Relaxed structures from a DFT study of O at the Σ13 (510)[001] symmetric tilt grain boundary in bcc Mo

They can include metastable forms and reference structures, such as a clean host or a free molecule. Learned potentials proposed many of the starting structures, and made any amorphous part.

A periodic cell (126 Mo and 1 O atoms), relaxed in r2SCAN with the first 18 atoms held:
127
Lattice="4.7262 8.0329 0 -4.7262 8.0329 0 0 0 26.3832" pbc="T T T"
Mo -3.151 6.823 0
Mo 0 6.823 0
Mo 3.151 6.823 0
Mo -3.151 9.971 0
Mo 0 9.97 0
Mo 3.151 9.97 0
Mo 0 3.778 1.269
Mo -1.575 11.81 1.269
Mo 1.575 11.81 1.269
Mo 0 0.577 1.606
Mo -1.575 8.61 1.606
Mo 1.575 8.61 1.606
Mo 0 0.577 24.777
Mo -1.575 8.61 24.777
Mo 1.575 8.61 24.777
Mo 0 3.778 25.114
Mo -1.575 11.81 25.114
Mo 1.575 11.81 25.114
Mo -1.576 5.632 2.182
Mo 1.575 5.633 2.18
Mo -0.001 13.665 2.182
Mo -3.152 10.497 2.967
Mo -0.001 10.497 2.968
Mo 3.15 10.497 2.967
Mo -3.151 7.414 3.442
Mo -0.001 7.414 3.44
Mo 3.151 7.414 3.442
Mo -0.001 4.357 4.159
Mo -1.576 12.39 4.157
Mo 1.575 12.389 4.157
Mo 0 1.234 4.726
Mo -1.577 9.267 4.724
Mo 1.576 9.266 4.724
Mo -1.578 6.194 5.311
Mo 1.575 6.194 5.311
Mo -0.001 14.227 5.313
Mo -1.577 3.1 5.969
Mo 1.573 3.1 5.969
Mo -0.002 11.133 5.97
Mo -3.153 8.049 6.575
Mo -0.002 8.044 6.563
Mo 3.149 8.049 6.575
Mo -0.002 4.962 7.18
Mo -1.578 13.002 7.18
Mo 1.574 13.001 7.181
Mo -0.003 1.869 7.833
Mo -1.58 9.904 7.828
Mo 1.574 9.904 7.828
Mo -1.58 6.83 8.424
Mo 1.575 6.829 8.423
Mo -0.003 14.86 8.426
Mo -1.578 3.712 8.994
Mo 1.571 3.712 8.995
Mo -0.004 11.748 8.989
Mo -3.156 8.679 9.705
Mo -0.003 8.674 9.663
Mo 3.151 8.678 9.704
Mo -3.154 5.601 10.2
Mo -0.005 5.596 10.183
Mo 3.145 5.602 10.199
Mo -1.579 10.482 10.934
Mo 1.568 10.482 10.933
Mo -0.006 2.441 10.957
Mo -1.571 7.485 11.552
Mo 1.57 7.484 11.552
Mo 0 15.518 11.564
Mo -1.58 4.284 11.913
Mo 1.562 4.285 11.913
Mo -0.009 12.348 11.906
Mo -0.004 9.33 12.768
Mo -3.137 6.136 13.187
Mo 0.002 6.084 13.163
Mo 3.141 6.136 13.187
Mo -3.184 9.307 13.153
Mo 3.182 9.306 13.151
Mo -1.581 4.237 14.452
Mo 1.603 4.237 14.451
Mo 0.011 12.347 14.455
Mo -1.579 7.469 14.807
Mo 1.589 7.47 14.806
O 0.003 9.021 14.828
Mo 0.005 15.504 14.804
Mo 0.009 2.406 15.394
Mo -1.553 10.434 15.412
Mo 1.574 10.434 15.411
Mo -3.145 5.572 16.164
Mo 0.006 5.554 16.168
Mo 3.157 5.571 16.164
Mo -3.154 8.648 16.68
Mo 3.163 8.647 16.68
Mo 0.004 8.596 16.874
Mo -1.573 3.679 17.363
Mo 1.582 3.68 17.363
Mo 0.004 11.707 17.391
Mo 0.004 14.832 17.944
Mo -1.577 6.787 17.965
Mo 1.586 6.787 17.965
Mo 0.004 1.848 18.539
Mo -1.579 9.879 18.562
Mo 1.585 9.878 18.562
Mo 0.003 4.939 19.2
Mo -1.568 12.97 19.191
Mo 1.576 12.97 19.191
Mo -3.149 8.021 19.81
Mo 3.156 8.021 19.81
Mo 0.003 8.015 19.857
Mo -1.568 3.082 20.407
Mo 1.575 3.081 20.407
Mo 0.004 11.115 20.416
Mo -1.573 6.172 21.072
Mo 1.581 6.172 21.072
Mo 0.004 14.207 21.067
Mo 0.003 1.218 21.655
Mo -1.575 9.25 21.661
Mo 1.581 9.249 21.661
Mo 0.003 4.339 22.223
Mo -1.572 12.376 22.223
Mo 1.579 12.375 22.224
Mo -3.15 7.406 22.941
Mo 3.154 7.406 22.942
Mo 0.002 7.402 22.955
Mo -3.15 10.492 23.415
Mo 0.002 10.49 23.415
Mo 3.155 10.491 23.415
Mo -1.575 5.629 24.202
Mo 1.577 5.63 24.203
Mo 0.001 13.662 24.2

A periodic cell (126 Mo and 1 O atoms), relaxed in r2SCAN with the first 18 atoms held:
127
Lattice="4.7262 8.0329 0 -4.7262 8.0329 0 0 0 26.3832" pbc="T T T"
Mo -3.151 6.823 0
Mo 0 6.823 0
Mo 3.151 6.823 0
Mo -3.151 9.971 0
Mo 0 9.97 0
Mo 3.151 9.97 0
Mo 0 3.778 1.269
Mo -1.575 11.81 1.269
Mo 1.575 11.81 1.269
Mo 0 0.577 1.606
Mo -1.575 8.61 1.606
Mo 1.575 8.61 1.606
Mo 0 0.577 24.777
Mo -1.575 8.61 24.777
Mo 1.575 8.61 24.777
Mo 0 3.778 25.114
Mo -1.575 11.81 25.114
Mo 1.575 11.81 25.114
Mo -1.576 5.63 2.188
Mo 1.576 5.63 2.189
Mo -0.001 13.663 2.189
Mo -3.151 10.491 2.975
Mo 0 10.491 2.975
Mo 3.151 10.492 2.974
Mo -3.151 7.409 3.451
Mo 0 7.408 3.45
Mo 3.151 7.41 3.451
Mo -0.001 4.346 4.166
Mo -1.576 12.381 4.165
Mo 1.575 12.38 4.165
Mo 0 1.223 4.737
Mo -1.575 9.259 4.735
Mo 1.574 9.259 4.735
Mo -1.576 6.183 5.324
Mo 1.575 6.183 5.324
Mo -0.001 14.213 5.319
Mo -1.578 3.085 5.985
Mo 1.574 3.086 5.985
Mo -0.002 11.118 5.984
Mo -3.152 8.033 6.59
Mo -0.001 8.035 6.586
Mo 3.15 8.033 6.589
Mo -0.002 4.95 7.193
Mo -1.575 12.984 7.195
Mo 1.572 12.984 7.194
Mo -0.003 1.856 7.848
Mo -1.58 9.886 7.851
Mo 1.575 9.886 7.852
Mo -1.576 6.807 8.437
Mo 1.57 6.807 8.437
Mo -0.003 14.848 8.425
Mo -1.571 3.681 9.017
Mo 1.565 3.681 9.016
Mo -0.003 11.725 9.011
Mo -3.155 8.658 9.733
Mo -0.002 8.66 9.723
Mo 3.151 8.658 9.734
Mo -3.152 5.569 10.212
Mo -0.004 5.578 10.202
Mo 3.145 5.57 10.212
Mo -0.004 2.395 10.981
Mo -1.582 10.44 10.983
Mo 1.572 10.441 10.983
Mo 0 15.46 11.541
Mo -1.565 7.459 11.574
Mo 1.567 7.46 11.575
Mo -1.62 4.32 11.911
Mo 1.604 4.321 11.908
Mo -0.009 12.288 11.928
O 0.001 2.372 13.192
Mo -3.162 6.125 13.192
Mo 0.003 6.115 13.192
Mo 3.167 6.124 13.192
Mo -3.064 9.236 13.189
Mo 3.064 9.237 13.191
Mo 0 9.296 13.192
Mo -1.6 4.319 14.476
Mo 1.622 4.321 14.476
Mo 0.011 12.289 14.457
Mo -1.561 7.46 14.809
Mo 1.573 7.46 14.809
Mo 0.005 15.46 14.843
Mo 0.007 2.393 15.405
Mo -1.57 10.441 15.4
Mo 1.585 10.44 15.401
Mo -3.141 5.569 16.171
Mo 0.006 5.578 16.182
Mo 3.154 5.568 16.171
Mo -3.148 8.656 16.65
Mo 0.005 8.659 16.661
Mo 3.159 8.656 16.65
Mo -1.563 3.68 17.367
Mo 1.574 3.68 17.368
Mo 0.006 11.725 17.374
Mo -1.569 6.808 17.948
Mo 1.577 6.808 17.948
Mo 0.004 14.849 17.96
Mo 0.004 1.856 18.536
Mo -1.573 9.886 18.532
Mo 1.581 9.886 18.532
Mo 0.004 4.951 19.189
Mo -1.57 12.985 19.188
Mo 1.577 12.984 19.188
Mo -3.147 8.033 19.794
Mo 0.004 8.035 19.798
Mo 3.155 8.033 19.794
Mo -1.571 3.085 20.399
Mo 1.58 3.086 20.4
Mo 0.005 11.118 20.401
Mo -1.571 6.182 21.06
Mo 1.58 6.182 21.061
Mo 0.004 14.212 21.065
Mo 0.003 1.221 21.646
Mo -1.572 9.258 21.648
Mo 1.578 9.258 21.648
Mo 0.003 4.346 22.216
Mo -1.572 12.381 22.218
Mo 1.578 12.381 22.218
Mo -3.148 7.41 22.933
Mo 0.003 7.409 22.934
Mo 3.153 7.41 22.933
Mo -3.148 10.492 23.409
Mo 0.002 10.492 23.409
Mo 3.154 10.492 23.409
Mo -1.574 5.63 24.196
Mo 1.577 5.63 24.195
Mo 0.002 13.663 24.195

A periodic cell (125 Mo and 1 O atoms), relaxed in r2SCAN with the first 18 atoms held:
126
Lattice="4.7262 8.0329 0 -4.7262 8.0329 0 0 0 26.3832" pbc="T T T"
Mo -3.151 6.823 0
Mo 0 6.823 0
Mo 3.151 6.823 0
Mo -3.151 9.971 0
Mo 0 9.97 0
Mo 3.151 9.97 0
Mo 0 3.778 1.269
Mo -1.575 11.81 1.269
Mo 1.575 11.81 1.269
Mo 0 0.577 1.606
Mo -1.575 8.61 1.606
Mo 1.575 8.61 1.606
Mo 0 0.577 24.777
Mo -1.575 8.61 24.777
Mo 1.575 8.61 24.777
Mo 0 3.778 25.114
Mo -1.575 11.81 25.114
Mo 1.575 11.81 25.114
Mo -1.574 5.635 2.207
Mo 1.575 5.634 2.201
Mo -0.001 13.668 2.206
Mo -3.15 10.506 2.989
Mo 0.001 10.505 2.983
Mo 3.151 10.505 2.983
Mo -3.15 7.423 3.46
Mo 0 7.424 3.469
Mo 3.152 7.424 3.47
Mo 0.002 4.365 4.183
Mo -1.576 12.398 4.183
Mo 1.576 12.398 4.182
Mo 0.003 1.247 4.756
Mo -1.576 9.28 4.756
Mo 1.577 9.279 4.755
Mo 1.576 6.208 5.34
Mo -1.574 6.21 5.355
Mo 0.001 14.244 5.354
Mo -1.576 3.112 6.005
Mo 1.575 3.123 6.02
Mo 0.001 11.147 6.004
Mo -3.151 8.071 6.606
Mo 0.001 8.063 6.624
Mo 3.15 8.063 6.624
Mo 0.002 4.983 7.217
Mo -1.576 13.016 7.217
Mo 1.576 13.015 7.213
Mo 0.001 1.888 7.884
Mo -1.577 9.921 7.884
Mo 1.575 9.923 7.883
Mo -1.569 6.849 8.477
Mo 1.576 6.844 8.465
Mo -0.005 14.882 8.477
Mo -1.572 3.725 9.034
Mo -0.004 11.758 9.032
Mo 1.575 3.76 9.087
Mo -3.151 8.701 9.739
Mo -0.008 8.714 9.773
Mo 3.159 8.715 9.773
Mo -3.152 5.62 10.216
Mo 0.02 5.62 10.243
Mo 3.128 5.621 10.242
Mo 0.058 2.535 11.048
Mo 1.574 10.459 11.004
Mo -1.634 10.568 11.043
Mo -1.572 7.513 11.601
Mo 1.577 7.471 11.577
Mo 0.001 15.546 11.6
Mo -1.586 4.282 11.908
Mo 0.004 12.317 11.905
O 1.578 2.943 12.39
Mo -3.149 6.086 13.184
Mo 0.024 6.075 13.154
Mo 3.133 6.078 13.155
Mo 0.005 9.251 13.221
Mo 3.148 9.252 13.222
Mo -3.149 9.167 13.325
Mo 1.578 4.115 14.113
Mo -1.58 4.224 14.434
Mo 0.016 12.257 14.433
Mo -1.557 7.394 14.801
Mo 1.579 7.382 14.775
Mo -0.011 15.427 14.801
Mo 0 2.374 15.389
Mo -1.569 10.407 15.388
Mo 1.579 10.388 15.363
Mo 0.031 5.498 16.106
Mo 3.127 5.498 16.104
Mo -3.148 5.533 16.157
Mo -3.149 8.616 16.634
Mo 0.009 8.604 16.627
Mo 3.146 8.604 16.627
Mo -1.573 3.649 17.337
Mo 1.578 3.656 17.268
Mo 0.002 11.683 17.336
Mo -1.571 6.772 17.913
Mo 1.577 6.761 17.904
Mo 0 14.805 17.912
Mo 0.003 1.815 18.507
Mo -1.574 9.849 18.508
Mo 1.577 9.849 18.504
Mo 0.004 4.916 19.149
Mo -1.576 12.949 19.149
Mo 1.577 12.949 19.165
Mo -3.149 8.004 19.776
Mo 0.002 8.003 19.767
Mo 3.152 8.003 19.767
Mo -1.573 3.06 20.377
Mo 1.577 3.062 20.359
Mo 0.003 11.093 20.377
Mo -1.572 6.161 21.035
Mo 1.578 6.157 21.037
Mo 0.002 14.193 21.035
Mo 0.003 1.205 21.632
Mo -1.575 9.239 21.631
Mo 1.577 9.237 21.629
Mo 0.003 4.331 22.197
Mo -1.575 12.364 22.196
Mo 1.577 12.363 22.2
Mo -3.149 7.4 22.923
Mo 0.001 7.399 22.918
Mo 3.152 7.399 22.918
Mo -3.15 10.487 23.397
Mo 0.001 10.484 23.401
Mo 3.152 10.484 23.4
Mo -1.575 5.625 24.175
Mo 1.576 5.625 24.18
Mo 0 13.657 24.175

A periodic cell (126 Mo and 1 O atoms), relaxed in r2SCAN with the first 18 atoms held:
127
Lattice="4.7262 8.0329 0 -4.7262 8.0329 0 0 0 26.3832" pbc="T T T"
Mo -3.151 6.823 0
Mo 0 6.823 0
Mo 3.151 6.823 0
Mo -3.151 9.971 0
Mo 0 9.97 0
Mo 3.151 9.97 0
Mo 0 3.778 1.269
Mo -1.575 11.81 1.269
Mo 1.575 11.81 1.269
Mo 0 0.577 1.606
Mo -1.575 8.61 1.606
Mo 1.575 8.61 1.606
Mo 0 0.577 24.777
Mo -1.575 8.61 24.777
Mo 1.575 8.61 24.777
Mo 0 3.778 25.114
Mo -1.575 11.81 25.114
Mo 1.575 11.81 25.114
Mo -1.575 5.633 2.177
Mo 1.575 5.632 2.178
Mo 0 13.664 2.179
Mo -3.15 10.495 2.967
Mo 0 10.495 2.966
Mo 3.151 10.495 2.967
Mo -3.15 7.411 3.438
Mo 0.001 7.411 3.44
Mo 3.151 7.411 3.438
Mo 0.001 4.354 4.153
Mo -1.575 12.386 4.156
Mo 1.576 12.386 4.156
Mo 0.001 1.227 4.716
Mo -1.575 9.26 4.72
Mo 1.575 9.261 4.72
Mo -1.576 6.188 5.309
Mo 1.577 6.188 5.309
Mo 0.001 14.221 5.313
Mo -1.578 3.095 5.965
Mo 1.577 3.096 5.965
Mo 0 11.128 5.968
Mo -3.151 8.038 6.563
Mo 0 8.04 6.569
Mo 3.152 8.038 6.563
Mo 0 4.961 7.179
Mo -1.573 12.993 7.185
Mo 1.573 12.994 7.184
Mo -0.002 1.861 7.802
Mo -1.569 9.896 7.816
Mo 1.567 9.896 7.816
Mo -1.571 6.813 8.419
Mo 1.57 6.814 8.42
Mo -0.001 14.85 8.436
Mo -1.578 3.706 8.981
Mo 1.575 3.705 8.981
Mo -0.001 11.737 8.996
Mo -3.126 8.66 9.642
Mo 3.125 8.66 9.642
Mo 0 8.661 9.704
Mo -3.153 5.588 10.206
Mo -0.003 5.586 10.204
Mo 3.147 5.589 10.207
Mo -0.003 2.428 10.852
Mo -1.576 10.454 10.921
Mo 1.568 10.453 10.922
Mo -1.572 7.462 11.552
Mo 1.576 7.462 11.553
Mo 0.003 15.565 11.605
Mo -1.608 4.273 11.906
Mo 1.592 4.273 11.905
Mo -0.007 12.284 11.913
O 0.007 1.351 12.513
Mo -3.149 6.119 13.196
Mo 0.005 6.116 13.189
Mo 3.161 6.118 13.196
Mo 0.006 9.351 13.186
Mo -2.888 9.3 13.435
Mo 2.899 9.296 13.432
Mo 0.018 12.268 14.443
Mo -1.547 4.254 14.457
Mo 1.584 4.255 14.457
Mo -1.552 7.44 14.837
Mo 1.572 7.44 14.837
Mo 0.01 15.44 14.904
Mo 0.014 2.415 15.509
Mo -1.551 10.439 15.464
Mo 1.579 10.437 15.463
Mo -3.143 5.552 16.183
Mo 0.011 5.559 16.188
Mo 3.167 5.551 16.183
Mo -3.138 8.641 16.694
Mo 0.01 8.638 16.694
Mo 3.159 8.64 16.694
Mo -1.56 3.685 17.392
Mo 1.581 3.685 17.392
Mo 0.01 11.71 17.389
Mo -1.568 6.794 17.962
Mo 1.585 6.793 17.962
Mo 0.009 14.828 17.97
Mo 0.008 1.839 18.567
Mo -1.568 9.873 18.567
Mo 1.585 9.873 18.567
Mo 0.008 4.939 19.206
Mo -1.567 12.971 19.203
Mo 1.584 12.971 19.202
Mo -3.142 8.02 19.817
Mo 0.008 8.02 19.814
Mo 3.158 8.021 19.817
Mo -1.568 3.076 20.418
Mo 1.584 3.076 20.418
Mo 0.008 11.107 20.417
Mo -1.568 6.173 21.077
Mo 1.582 6.172 21.077
Mo 0.007 14.203 21.075
Mo 0.007 1.213 21.662
Mo -1.569 9.247 21.663
Mo 1.581 9.247 21.664
Mo 0.006 4.341 22.228
Mo -1.57 12.374 22.228
Mo 1.581 12.374 22.227
Mo -3.147 7.404 22.946
Mo 0.004 7.404 22.945
Mo 3.155 7.404 22.946
Mo -3.146 10.488 23.418
Mo 0.004 10.488 23.416
Mo 3.155 10.488 23.418
Mo -1.574 5.628 24.204
Mo 1.578 5.628 24.204
Mo 0.002 13.661 24.203

A periodic cell (126 Mo and 1 O atoms), relaxed in r2SCAN with the first 18 atoms held:
127
Lattice="4.7262 8.0329 0 -4.7262 8.0329 0 0 0 26.3832" pbc="T T T"
Mo -3.151 6.823 0
Mo 0 6.823 0
Mo 3.151 6.823 0
Mo -3.151 9.971 0
Mo 0 9.97 0
Mo 3.151 9.97 0
Mo 0 3.778 1.269
Mo -1.575 11.81 1.269
Mo 1.575 11.81 1.269
Mo 0 0.577 1.606
Mo -1.575 8.61 1.606
Mo 1.575 8.61 1.606
Mo 0 0.577 24.777
Mo -1.575 8.61 24.777
Mo 1.575 8.61 24.777
Mo 0 3.778 25.114
Mo -1.575 11.81 25.114
Mo 1.575 11.81 25.114
Mo -1.575 5.631 2.183
Mo 1.576 5.631 2.183
Mo 0 13.662 2.184
Mo -3.151 10.492 2.969
Mo 0.001 10.492 2.97
Mo 3.152 10.492 2.969
Mo -3.15 7.407 3.445
Mo 0.001 7.409 3.442
Mo 3.151 7.408 3.445
Mo 0.001 4.348 4.161
Mo -1.574 12.38 4.158
Mo 1.576 12.379 4.158
Mo 0.001 1.221 4.724
Mo -1.574 9.257 4.726
Mo 1.576 9.256 4.726
Mo -1.575 6.181 5.314
Mo 1.577 6.181 5.315
Mo 0.001 14.212 5.315
Mo -1.577 3.085 5.972
Mo 1.577 3.084 5.972
Mo 0 11.119 5.973
Mo -3.15 8.03 6.579
Mo 0 8.034 6.572
Mo 3.151 8.031 6.579
Mo 0 4.952 7.187
Mo -1.574 12.982 7.182
Mo 1.575 12.982 7.182
Mo 0 1.848 7.828
Mo -1.575 9.883 7.834
Mo 1.574 9.883 7.834
Mo -1.577 6.81 8.428
Mo 1.576 6.811 8.428
Mo -0.001 14.841 8.426
Mo -1.577 3.689 8.992
Mo 1.577 3.69 8.992
Mo 0 11.719 9
Mo -0.001 8.648 9.701
Mo -3.152 8.653 9.705
Mo 3.151 8.652 9.706
Mo -3.159 5.574 10.196
Mo -0.001 5.587 10.193
Mo 3.156 5.575 10.195
Mo -0.001 2.352 10.897
Mo -1.574 10.435 10.961
Mo 1.571 10.438 10.961
Mo -1.591 7.46 11.56
Mo 1.594 7.461 11.561
Mo 0.002 15.479 11.584
Mo -1.605 4.218 11.862
Mo 1.602 4.218 11.859
Mo -0.005 12.272 11.924
O 0.001 4.28 13.191
Mo -3.151 6.079 13.192
Mo 3.154 6.079 13.192
Mo 0 6.284 13.192
Mo -3.122 9.23 13.197
Mo 3.119 9.231 13.191
Mo 0.001 9.404 13.192
Mo -1.6 4.219 14.524
Mo 1.606 4.221 14.522
Mo 0.006 12.273 14.46
Mo -1.59 7.462 14.824
Mo 1.596 7.462 14.822
Mo 0.003 15.48 14.8
Mo -1.57 10.438 15.422
Mo 1.575 10.437 15.423
Mo 0.003 2.353 15.486
Mo -3.155 5.575 16.189
Mo 0.003 5.588 16.191
Mo 3.159 5.575 16.188
Mo 0.001 8.648 16.682
Mo -3.15 8.653 16.678
Mo 3.153 8.652 16.677
Mo -1.575 3.69 17.392
Mo 1.579 3.69 17.392
Mo 0.002 11.719 17.384
Mo -1.576 6.813 17.957
Mo 1.578 6.813 17.957
Mo 0.001 14.843 17.958
Mo -1.574 9.884 18.549
Mo 1.576 9.884 18.55
Mo 0.001 1.849 18.555
Mo 0.001 4.953 19.196
Mo -1.573 12.983 19.201
Mo 1.575 12.982 19.201
Mo -3.149 8.031 19.804
Mo 0.001 8.034 19.811
Mo 3.152 8.031 19.805
Mo -1.575 3.085 20.412
Mo 1.579 3.084 20.412
Mo 0.002 11.12 20.411
Mo -1.574 6.182 21.069
Mo 1.578 6.181 21.069
Mo 0.002 14.212 21.069
Mo 0.002 1.221 21.659
Mo -1.574 9.256 21.656
Mo 1.577 9.255 21.657
Mo 0.001 4.348 22.222
Mo -1.574 12.38 22.225
Mo 1.576 12.379 22.225
Mo -3.149 7.409 22.939
Mo 0.001 7.41 22.942
Mo 3.152 7.409 22.939
Mo -3.15 10.493 23.415
Mo 0.001 10.493 23.414
Mo 3.153 10.492 23.414
Mo -1.575 5.63 24.2
Mo 1.577 5.631 24.2
Mo 0.001 13.663 24.199

A periodic cell (126 Mo and 1 O atoms), relaxed in r2SCAN with the first 18 atoms held:
127
Lattice="4.7262 8.0329 0 -4.7262 8.0329 0 0 0 26.3832" pbc="T T T"
Mo -3.151 6.823 0
Mo 0 6.823 0
Mo 3.151 6.823 0
Mo -3.151 9.971 0
Mo 0 9.97 0
Mo 3.151 9.97 0
Mo 0 3.778 1.269
Mo -1.575 11.81 1.269
Mo 1.575 11.81 1.269
Mo 0 0.577 1.606
Mo -1.575 8.61 1.606
Mo 1.575 8.61 1.606
Mo 0 0.577 24.777
Mo -1.575 8.61 24.777
Mo 1.575 8.61 24.777
Mo 0 3.778 25.114
Mo -1.575 11.81 25.114
Mo 1.575 11.81 25.114
Mo -1.576 5.631 2.179
Mo 1.575 5.631 2.181
Mo -0.001 13.663 2.183
Mo -3.151 10.492 2.965
Mo 0 10.491 2.965
Mo 3.15 10.491 2.967
Mo -3.151 7.409 3.439
Mo 0.001 7.408 3.438
Mo 3.151 7.409 3.44
Mo 0 4.349 4.156
Mo -1.575 12.382 4.155
Mo 1.576 12.382 4.156
Mo 0 1.223 4.722
Mo -1.576 9.254 4.716
Mo 1.575 9.256 4.723
Mo -1.576 6.18 5.303
Mo 1.575 6.182 5.31
Mo -0.002 14.214 5.31
Mo -1.577 3.085 5.969
Mo 1.574 3.087 5.963
Mo -0.001 11.119 5.963
Mo -3.153 8.033 6.569
Mo 0 8.033 6.569
Mo 3.15 8.032 6.573
Mo -0.003 4.951 7.182
Mo -1.577 12.986 7.177
Mo 1.575 12.984 7.182
Mo -0.005 1.852 7.824
Mo -1.578 9.884 7.795
Mo 1.576 9.885 7.824
Mo -1.577 6.804 8.399
Mo 1.575 6.811 8.426
Mo -0.003 14.844 8.427
Mo -1.578 3.691 8.995
Mo 1.572 3.697 8.985
Mo -0.001 11.729 8.984
Mo -3.156 8.654 9.701
Mo 0.001 8.654 9.7
Mo 3.149 8.658 9.709
Mo -3.15 5.575 10.193
Mo -0.006 5.574 10.193
Mo 3.148 5.601 10.19
Mo -1.578 10.508 10.838
Mo -0.012 2.423 10.923
Mo 1.581 10.455 10.923
Mo -1.576 7.453 11.455
Mo 1.58 7.469 11.572
Mo -0.005 15.501 11.571
Mo -1.583 4.269 11.925
Mo 1.574 4.266 11.909
Mo -0.008 12.297 11.908
Mo -3.178 6.085 13.192
Mo 0.031 6.085 13.192
Mo 3.152 6.108 13.193
O -1.581 8.56 13.191
Mo 3.15 9.268 13.193
Mo -3.224 9.724 13.193
Mo 0.067 9.721 13.193
Mo -1.564 4.269 14.46
Mo 1.586 4.265 14.478
Mo 0.004 12.298 14.476
Mo 1.584 7.469 14.811
Mo 0 15.5 14.812
Mo -1.57 7.452 14.927
Mo -0.002 2.422 15.464
Mo -1.568 10.508 15.546
Mo 1.591 10.456 15.46
Mo -3.142 5.574 16.19
Mo 0.001 5.574 16.192
Mo 3.156 5.601 16.194
Mo -3.149 8.652 16.683
Mo 0.007 8.653 16.683
Mo 3.155 8.657 16.675
Mo -1.572 3.691 17.391
Mo 1.578 3.697 17.401
Mo 0.005 11.73 17.4
Mo -1.572 6.806 17.986
Mo 1.58 6.812 17.958
Mo 0.002 14.845 17.958
Mo 0 1.853 18.561
Mo -1.573 9.885 18.588
Mo 1.581 9.885 18.559
Mo 0.001 4.951 19.201
Mo -1.573 12.986 19.206
Mo 1.579 12.985 19.201
Mo -3.148 8.033 19.815
Mo 0.004 8.033 19.814
Mo 3.154 8.032 19.811
Mo -1.572 3.085 20.416
Mo 1.579 3.087 20.421
Mo 0.004 11.119 20.421
Mo -1.573 6.18 21.081
Mo 1.579 6.182 21.075
Mo 0.002 14.214 21.074
Mo 0.002 1.222 21.661
Mo -1.573 9.253 21.667
Mo 1.579 9.255 21.661
Mo 0.002 4.35 22.228
Mo -1.573 12.382 22.228
Mo 1.578 12.382 22.227
Mo -3.148 7.41 22.945
Mo 0.002 7.41 22.945
Mo 3.153 7.409 22.945
Mo -3.149 10.493 23.418
Mo 0.003 10.492 23.418
Mo 3.153 10.492 23.416
Mo -1.575 5.632 24.205
Mo 1.577 5.631 24.204
Mo 0.001 13.664 24.202

A periodic cell (126 Mo and 1 O atoms), relaxed in r2SCAN with the first 18 atoms held:
127
Lattice="4.7262 8.0329 0 -4.7262 8.0329 0 0 0 26.3832" pbc="T T T"
Mo -3.151 6.823 0
Mo 0 6.823 0
Mo 3.151 6.823 0
Mo -3.151 9.971 0
Mo 0 9.97 0
Mo 3.151 9.97 0
Mo 0 3.778 1.269
Mo -1.575 11.81 1.269
Mo 1.575 11.81 1.269
Mo 0 0.577 1.606
Mo -1.575 8.61 1.606
Mo 1.575 8.61 1.606
Mo 0 0.577 24.777
Mo -1.575 8.61 24.777
Mo 1.575 8.61 24.777
Mo 0 3.778 25.114
Mo -1.575 11.81 25.114
Mo 1.575 11.81 25.114
Mo -1.575 5.629 2.184
Mo 1.576 5.631 2.183
Mo 0.001 13.664 2.183
Mo -3.149 10.492 2.969
Mo 0 10.492 2.969
Mo 3.151 10.493 2.969
Mo -3.151 7.408 3.445
Mo 0.001 7.408 3.445
Mo 3.151 7.409 3.442
Mo 0.001 4.347 4.158
Mo -1.574 12.382 4.161
Mo 1.577 12.381 4.158
Mo 0 1.224 4.726
Mo -1.575 9.255 4.724
Mo 1.576 9.258 4.726
Mo -1.574 6.18 5.315
Mo 1.575 6.183 5.315
Mo 0.002 14.216 5.315
Mo -1.575 3.088 5.973
Mo 1.574 3.086 5.972
Mo 0.001 11.119 5.972
Mo -3.15 8.032 6.579
Mo 0.001 8.032 6.579
Mo 3.151 8.036 6.572
Mo -0.001 4.951 7.182
Mo -1.576 12.986 7.186
Mo 1.577 12.984 7.182
Mo -0.001 1.852 7.833
Mo -1.576 9.883 7.828
Mo 1.576 9.885 7.834
Mo -1.576 6.81 8.426
Mo 1.574 6.812 8.428
Mo 0.001 14.846 8.428
Mo -1.576 3.688 9
Mo 1.573 3.691 8.992
Mo 0.002 11.725 8.991
Mo 3.15 8.65 9.701
Mo -3.151 8.655 9.705
Mo -0.001 8.655 9.705
Mo -3.145 5.578 10.195
Mo -0.008 5.577 10.197
Mo 3.15 5.589 10.193
Mo -1.576 10.387 10.896
Mo -0.005 2.407 10.96
Mo 1.577 10.438 10.96
Mo -1.574 7.449 11.583
Mo 1.56 7.463 11.56
Mo 0.019 15.498 11.561
Mo -1.58 4.24 11.925
Mo 1.546 4.22 11.862
Mo 0.026 12.253 11.858
Mo -3.147 6.082 13.192
Mo 0 6.082 13.192
Mo 3.151 6.288 13.192
Mo -3.183 9.234 13.191
Mo 0.03 9.235 13.197
Mo 3.152 9.408 13.193
O -1.573 12.317 13.191
Mo -1.568 4.244 14.461
Mo 1.552 4.222 14.524
Mo 0.032 12.256 14.522
Mo -1.572 7.45 14.8
Mo 1.561 7.465 14.824
Mo 0.021 15.497 14.823
Mo 0 2.408 15.423
Mo 1.582 10.442 15.422
Mo -1.572 10.389 15.487
Mo -3.142 5.578 16.188
Mo -0.003 5.578 16.189
Mo 3.154 5.59 16.191
Mo -3.148 8.655 16.677
Mo 0.001 8.656 16.678
Mo 3.153 8.65 16.682
Mo -1.573 3.688 17.384
Mo 1.576 3.692 17.392
Mo 0.005 11.725 17.392
Mo -1.573 6.812 17.958
Mo 1.576 6.816 17.957
Mo 0.004 14.848 17.957
Mo 0.001 1.853 18.55
Mo 1.578 9.887 18.549
Mo -1.574 9.885 18.555
Mo 0.001 4.951 19.201
Mo -1.574 12.988 19.196
Mo 1.579 12.985 19.201
Mo -3.148 8.033 19.805
Mo 0.002 8.033 19.804
Mo 3.153 8.036 19.812
Mo -1.572 3.088 20.411
Mo 1.576 3.087 20.412
Mo 0.004 11.119 20.412
Mo -1.573 6.181 21.069
Mo 1.577 6.183 21.069
Mo 0.003 14.216 21.069
Mo 0.002 1.224 21.657
Mo -1.573 9.255 21.659
Mo 1.577 9.257 21.656
Mo 0.001 4.348 22.225
Mo -1.574 12.383 22.222
Mo 1.577 12.381 22.225
Mo -3.15 7.41 22.939
Mo 0.002 7.41 22.939
Mo 3.152 7.411 22.941
Mo -3.149 10.493 23.414
Mo 0.001 10.493 23.415
Mo 3.152 10.494 23.414
Mo -1.574 5.63 24.199
Mo 1.576 5.631 24.2
Mo 0.001 13.664 24.2
